Relaxed structures: Pnna GeAsSe(001) on Fm-3m TmN(100)

2 cells of GeAsSe(001) on 9 of TmN(100), with [010] along [011]; the film is strained by −0.5% and −0.5% in the plane and +0.7% along its normal. The learned potential PET-MAD placed the film on the substrate, for up to three pairs of terminations. DFT then relaxed up to 6 Å on each side of the interface, with the rest of the substrate held and the rest of the film rigid, and the same atoms of each slab alone.

The interface (32 As, 32 Ge, 90 N, 32 Se and 90 Tm atoms), relaxed in r2SCAN+rVV10:
276
Lattice="10.1324 0 0 0 10.1324 0 0 0 60.48" pbc="T T F"
Tm 1.689 1.687 7.267
Tm 5.066 1.687 7.267
Tm 8.444 1.687 7.267
N 3.374 3.375 7.319
N 6.752 3.375 7.319
N 10.129 3.375 7.319
Tm 1.689 5.064 7.267
Tm 5.066 5.064 7.267
Tm 8.444 5.064 7.267
N 3.374 6.753 7.319
N 6.752 6.753 7.319
N 10.129 6.753 7.319
Tm 1.689 8.442 7.267
Tm 5.066 8.442 7.267
Tm 8.444 8.442 7.267
N 3.374 10.13 7.319
N 6.752 10.13 7.319
N 10.129 10.13 7.319
Tm 0.001 -0.001 9.688
Tm 3.379 -0.001 9.688
Tm 6.756 -0.001 9.688
N 1.686 1.689 9.669
N 5.063 1.689 9.669
N 8.441 1.689 9.669
Tm 0.001 3.377 9.688
Tm 3.379 3.377 9.688
Tm 6.756 3.377 9.688
N 1.686 5.067 9.669
N 5.063 5.067 9.669
N 8.441 5.067 9.669
Tm 0.001 6.754 9.688
Tm 3.379 6.754 9.688
Tm 6.756 6.754 9.688
N 1.686 8.444 9.669
N 5.063 8.444 9.669
N 8.441 8.444 9.669
N 0 0 12.18
N 3.378 0 12.18
N 6.755 0 12.18
Tm 1.689 1.689 12.18
Tm 5.066 1.689 12.18
Tm 8.444 1.689 12.18
N 0 3.378 12.18
N 3.378 3.378 12.18
N 6.755 3.378 12.18
Tm 1.689 5.066 12.18
Tm 5.066 5.066 12.18
Tm 8.444 5.066 12.18
N 0 6.755 12.18
N 3.378 6.755 12.18
N 6.755 6.755 12.18
Tm 1.689 8.444 12.18
Tm 5.066 8.444 12.18
Tm 8.444 8.444 12.18
Tm 0 0 14.568
Tm 3.378 0 14.568
Tm 6.755 0 14.568
N 1.689 1.689 14.568
N 5.066 1.689 14.568
N 8.444 1.689 14.568
Tm 0 3.378 14.568
Tm 3.378 3.378 14.568
Tm 6.755 3.378 14.568
N 1.689 5.066 14.568
N 5.066 5.066 14.568
N 8.444 5.066 14.568
Tm 0 6.755 14.568
Tm 3.378 6.755 14.568
Tm 6.755 6.755 14.568
N 1.689 8.444 14.568
N 5.066 8.444 14.568
N 8.444 8.444 14.568
N 0 0 16.956
N 3.378 0 16.956
N 6.755 0 16.956
Tm 1.689 1.689 16.956
Tm 5.066 1.689 16.956
Tm 8.444 1.689 16.956
N 0 3.378 16.956
N 3.378 3.378 16.956
N 6.755 3.378 16.956
Tm 1.689 5.066 16.956
Tm 5.066 5.066 16.956
Tm 8.444 5.066 16.956
N 0 6.755 16.956
N 3.378 6.755 16.956
N 6.755 6.755 16.956
Tm 1.689 8.444 16.956
Tm 5.066 8.444 16.956
Tm 8.444 8.444 16.956
Tm 0 0 19.344
Tm 3.378 0 19.344
Tm 6.755 0 19.344
N 1.689 1.689 19.344
N 5.066 1.689 19.344
N 8.444 1.689 19.344
Tm 0 3.378 19.344
Tm 3.378 3.378 19.344
Tm 6.755 3.378 19.344
N 1.689 5.066 19.344
N 5.066 5.066 19.344
N 8.444 5.066 19.344
Tm 0 6.755 19.344
Tm 3.378 6.755 19.344
Tm 6.755 6.755 19.344
N 1.689 8.444 19.344
N 5.066 8.444 19.344
N 8.444 8.444 19.344
N 0 0 21.733
N 3.378 0 21.733
N 6.755 0 21.733
Tm 1.689 1.689 21.733
Tm 5.066 1.689 21.733
Tm 8.444 1.689 21.733
N 0 3.378 21.733
N 3.378 3.378 21.733
N 6.755 3.378 21.733
Tm 1.689 5.066 21.733
Tm 5.066 5.066 21.733
Tm 8.444 5.066 21.733
N 0 6.755 21.733
N 3.378 6.755 21.733
N 6.755 6.755 21.733
Tm 1.689 8.444 21.733
Tm 5.066 8.444 21.733
Tm 8.444 8.444 21.733
Tm 0 0 24.121
Tm 3.378 0 24.121
Tm 6.755 0 24.121
N 1.689 1.689 24.121
N 5.066 1.689 24.121
N 8.444 1.689 24.121
Tm 0 3.378 24.121
Tm 3.378 3.378 24.121
Tm 6.755 3.378 24.121
N 1.689 5.066 24.121
N 5.066 5.066 24.121
N 8.444 5.066 24.121
Tm 0 6.755 24.121
Tm 3.378 6.755 24.121
Tm 6.755 6.755 24.121
N 1.689 8.444 24.121
N 5.066 8.444 24.121
N 8.444 8.444 24.121
N 0 0.001 26.533
N 3.375 -0.001 26.516
Tm 1.693 1.687 26.51
Tm 5.068 1.689 26.51
Tm 8.438 1.691 26.513
N 0.002 3.374 26.528
N 3.376 3.379 26.526
N 6.755 3.377 26.528
Tm 1.685 5.066 26.509
Tm 5.072 5.062 26.513
Tm 8.441 5.065 26.51
N 0.002 6.754 26.515
N 3.377 6.753 26.534
N 6.753 6.756 26.527
Tm 1.689 8.444 26.509
Tm 5.066 8.446 26.509
Tm 8.444 8.44 26.509
N 6.756 10.13 26.528
Tm 10.129 0.004 28.843
N 1.698 1.685 28.802
N 5.059 1.685 28.784
N 8.439 1.695 28.795
Tm 0.001 3.367 28.85
N 1.68 5.067 28.801
N 5.071 5.057 28.795
N 8.45 5.07 28.784
Tm 3.381 6.749 28.841
N 1.688 8.443 28.795
N 8.451 8.433 28.79
N 5.06 8.452 28.792
Tm 3.38 -0.001 28.866
Tm 3.377 3.385 28.851
Tm 6.756 3.376 28.883
Tm 6.751 6.763 28.859
Tm 10.131 6.753 28.863
Tm 6.759 10.123 28.858
Se 5.209 6.741 31.74
Se 8.288 10.031 31.749
Se 5.271 1.777 31.789
Se 8.241 4.857 31.784
As 0.831 7.502 31.898
As 2.548 9.276 31.901
As 0.765 2.49 32.035
As 2.598 4.13 32.031
Ge 6.686 5.768 33.344
Ge 6.815 0.864 33.361
Ge 4.264 8.242 33.355
Ge 9.244 8.526 33.353
Ge 4.217 3.048 33.543
Ge 9.28 3.58 33.544
Ge 1.716 5.879 33.545
Ge 1.655 0.752 33.558
As 7.606 7.492 34.86
As 5.901 9.265 34.871
As 7.653 2.482 35.019
As 5.844 4.158 35.009
Se 3.303 6.819 35.01
Se 0.068 9.938 35.018
Se 3.211 1.587 35.119
Se 0.16 5.05 35.109
Se 0.126 2.398 37.757
Se 3.245 4.235 37.76
Se 0.126 7.464 37.757
Se 3.245 9.301 37.76
As 5.871 1.655 37.992
As 7.631 4.981 37.983
As 5.871 6.721 37.992
As 7.631 10.047 37.983
Ge 1.687 3.312 39.267
Ge 1.687 8.379 39.267
Ge 4.221 0.545 39.429
Ge 9.292 1.012 39.422
Ge 4.221 5.612 39.429
Ge 9.292 6.078 39.422
Ge 6.763 3.316 39.585
Ge 6.763 8.383 39.585
As 2.575 1.647 40.871
As 0.807 4.983 40.876
As 2.575 6.713 40.871
As 0.807 10.049 40.876
Se 8.35 2.436 41.085
Se 5.177 4.192 41.086
Se 8.35 7.503 41.085
Se 5.177 9.258 41.086
Se 5.178 1.663 43.73
Se 8.351 4.968 43.732
Se 5.178 6.729 43.73
Se 8.351 10.034 43.732
As 0.808 2.449 43.936
As 2.577 4.183 43.943
As 0.808 7.516 43.936
As 2.577 9.249 43.943
Ge 6.761 0.776 45.23
Ge 6.761 5.842 45.23
Ge 4.219 3.08 45.39
Ge 9.299 3.542 45.392
Ge 4.219 8.146 45.39
Ge 9.299 8.608 45.392
Ge 1.691 0.783 45.544
Ge 1.691 5.849 45.544
As 7.635 2.445 46.826
As 5.875 4.183 46.828
As 7.635 7.511 46.826
As 5.875 9.249 46.828
Se 3.244 1.701 47.057
Se 0.136 4.926 47.057
Se 3.244 6.767 47.057
Se 0.136 9.992 47.057
Se 0.093 2.424 49.698
Se 3.282 4.213 49.711
Se 0.093 7.49 49.698
Se 3.282 9.279 49.711
As 5.871 1.663 49.979
As 7.621 4.986 49.97
As 5.871 6.729 49.979
As 7.621 10.052 49.97
Ge 1.684 3.316 51.184
Ge 1.684 8.382 51.184
Ge 4.213 0.548 51.392
Ge 9.293 1.022 51.377
Ge 4.213 5.615 51.392
Ge 9.293 6.088 51.377
Ge 6.755 3.325 51.576
Ge 6.755 8.391 51.576
As 2.546 1.657 52.801
As 0.822 4.974 52.796
As 2.546 6.723 52.801
As 0.822 10.04 52.796
Se 8.33 2.399 53.058
Se 5.184 4.235 53.07
Se 8.33 7.465 53.058
Se 5.184 9.301 53.07

The strained slab of Pnna GeAsSe(001) alone (32 As, 32 Ge and 32 Se atoms), relaxed in r2SCAN+rVV10:
96
Lattice="10.1324 0 0 0 10.1324 0 0 0 34.56" pbc="T T F"
Se 5.18 1.672 6.625
Se 8.35 4.898 6.629
Se 5.18 6.739 6.626
Se 8.349 9.964 6.628
As 0.835 2.405 6.898
As 2.556 4.16 6.894
As 0.833 7.472 6.895
As 2.555 9.226 6.893
Ge 6.764 0.753 8.105
Ge 6.764 5.819 8.105
Ge 4.226 3.062 8.3
Ge 9.299 3.506 8.306
Ge 4.226 8.13 8.3
Ge 9.299 8.572 8.305
Ge 1.697 0.748 8.509
Ge 1.697 5.817 8.508
As 7.627 2.41 9.719
As 5.894 4.161 9.716
As 7.627 7.476 9.719
As 5.894 9.228 9.715
Se 3.292 1.661 9.979
Se 0.104 4.906 9.982
Se 3.293 6.729 9.978
Se 0.103 9.971 9.983
Se 0.141 2.363 12.63
Se 3.26 4.2 12.633
Se 0.141 7.429 12.63
Se 3.26 9.266 12.633
As 5.886 1.619 12.865
As 7.646 4.946 12.856
As 5.886 6.686 12.865
As 7.646 10.012 12.856
Ge 1.702 3.277 14.14
Ge 1.702 8.344 14.14
Ge 4.236 0.51 14.302
Ge 9.307 0.977 14.295
Ge 4.236 5.577 14.302
Ge 9.307 6.043 14.295
Ge 6.778 3.281 14.458
Ge 6.778 8.347 14.458
As 2.589 1.612 15.744
As 0.822 4.948 15.749
As 2.589 6.678 15.744
As 0.822 10.014 15.749
Se 8.364 2.401 15.958
Se 5.192 4.157 15.959
Se 8.364 7.467 15.958
Se 5.192 9.223 15.959
Se 5.193 1.627 18.603
Se 8.366 4.933 18.605
Se 5.193 6.694 18.603
Se 8.366 9.999 18.605
As 0.823 2.414 18.809
As 2.592 4.147 18.816
As 0.823 7.48 18.809
As 2.592 9.213 18.816
Ge 6.775 0.741 20.103
Ge 6.775 5.807 20.103
Ge 4.234 3.044 20.263
Ge 9.313 3.507 20.265
Ge 4.234 8.111 20.263
Ge 9.313 8.573 20.265
Ge 1.705 0.748 20.417
Ge 1.705 5.814 20.417
As 7.65 2.409 21.699
As 5.89 4.147 21.701
As 7.65 7.476 21.699
As 5.89 9.213 21.701
Se 3.259 1.666 21.93
Se 0.15 4.891 21.93
Se 3.259 6.732 21.93
Se 0.15 9.957 21.93
Se 0.107 2.389 24.571
Se 3.296 4.178 24.584
Se 0.107 7.455 24.571
Se 3.296 9.244 24.584
As 7.636 4.951 24.843
As 7.636 10.017 24.843
As 5.885 1.628 24.852
As 5.885 6.694 24.852
Ge 1.699 3.281 26.057
Ge 1.699 8.347 26.057
Ge 9.308 0.987 26.25
Ge 9.308 6.053 26.25
Ge 4.228 0.513 26.265
Ge 4.228 5.58 26.265
Ge 6.77 3.29 26.449
Ge 6.77 8.356 26.449
As 2.561 1.622 27.674
As 0.836 4.939 27.669
As 2.561 6.688 27.674
As 0.836 10.005 27.669
Se 8.344 2.364 27.931
Se 5.199 4.2 27.943
Se 8.344 7.43 27.931
Se 5.199 9.266 27.943
